Relaxed structures: Amm2 BaTiO3(010) on Fm-3m SrF2(110)

1 cell of BaTiO3(010) on 1 of SrF2(110), with [100] along [1-10]; the film is strained by +2.8% and +1.6% in the plane and −0.5% along its normal. The learned potential PET-MAD placed the film on the substrate, for up to three pairs of terminations. DFT then relaxed up to 6 Å on each side of the interface, with the rest of the substrate held and the rest of the film rigid, and the same atoms of each slab alone.

The interface (7 Ba, 18 F, 21 O, 9 Sr and 7 Ti atoms), relaxed in r2SCAN+rVV10:
62
Lattice="4.0827 0 0 0 5.7739 0 0 0 51.2" pbc="T T F"
F 2.042 1.354 6.828
F 2.042 4.419 6.821
Sr 0 0 6.956
Sr 2.04 2.887 8.78
F 0.001 1.447 8.868
F 0.001 4.326 8.867
Sr 4.082 0 10.905
F 2.042 1.446 10.871
F 2.042 4.326 10.869
F 0 1.444 12.926
Sr 2.041 2.887 12.926
F 0 4.33 12.926
Sr 0 0 14.967
F 2.041 1.444 14.967
F 2.041 4.33 14.967
F 0 1.444 17.009
Sr 2.041 2.887 17.009
F 0 4.33 17.009
Sr 4.082 0.001 19.03
F 2.041 1.448 19.052
F 2.041 4.333 19.058
F 4.081 1.454 21.042
Sr 2.04 2.884 21.135
F 4.081 4.309 21.076
Sr 4.081 0.017 23.012
F 2.038 1.382 23.052
F 2.038 4.237 23.345
O 0 0.984 25.204
Ba 1.991 2.544 25.778
O 2.078 5.365 26.463
Ti 3.913 5.619 26.594
O 0.005 3.808 27.515
O 4.036 1.015 27.93
Ti 3.889 2.717 29.047
O 2.076 2.584 29.097
Ba 1.944 5.505 29.234
O 4.038 3.994 30.432
O 4.028 1.11 30.619
Ba 1.976 2.648 31.956
O 1.975 5.452 31.955
Ti 4.018 5.633 31.956
O 4.017 1.061 33.346
O 4.015 3.949 33.383
O 1.975 2.565 34.775
Ti 4.018 2.746 34.777
Ba 1.976 5.535 34.776
O 4.015 1.062 36.204
O 4.017 3.948 36.167
Ba 1.976 2.648 37.596
O 1.975 5.452 37.596
Ti 4.018 5.633 37.597
O 4.017 1.061 38.987
O 4.015 3.949 39.024
O 1.903 2.568 40.439
Ti 0.051 2.716 40.446
Ba 2.009 5.496 40.367
O 4.001 1.069 41.7
O 3.987 3.865 41.903
Ti 0.009 5.722 43.118
O 1.914 5.352 43.182
Ba 2.009 2.593 43.334
O 3.999 1.154 44.359

The strained slab of Amm2 BaTiO3(010) alone (7 Ba, 21 O and 7 Ti atoms), relaxed in r2SCAN+rVV10:
35
Lattice="4.0827 0 0 0 5.7739 0 0 0 33.6" pbc="T T F"
O 4.041 1.165 7.236
Ba 1.957 2.558 8.255
O 2.046 5.353 8.403
Ti 3.955 5.708 8.459
O 4.055 3.845 9.654
O 4.038 1.043 9.888
O 2.056 2.556 11.128
Ti 3.91 2.709 11.127
Ba 1.954 5.484 11.205
O 4.032 3.978 12.499
O 4.029 1.093 12.629
Ba 1.977 2.634 13.979
O 1.976 5.438 13.978
Ti 4.019 5.618 13.98
O 4.019 1.047 15.37
O 4.016 3.935 15.407
O 1.976 2.551 16.799
Ti 4.019 2.731 16.8
Ba 1.977 5.521 16.799
O 4.016 1.048 18.227
O 4.019 3.934 18.19
Ba 1.977 2.634 19.62
O 1.976 5.438 19.619
Ti 4.019 5.618 19.62
O 4.019 1.047 21.011
O 4.016 3.935 21.047
Ba 2.01 5.481 22.39
O 1.905 2.553 22.463
Ti 0.053 2.702 22.469
O 4.002 1.054 23.723
O 3.988 3.851 23.926
Ti 0.01 5.707 25.141
O 1.915 5.337 25.206
Ba 2.011 2.579 25.357
O 4 1.139 26.382
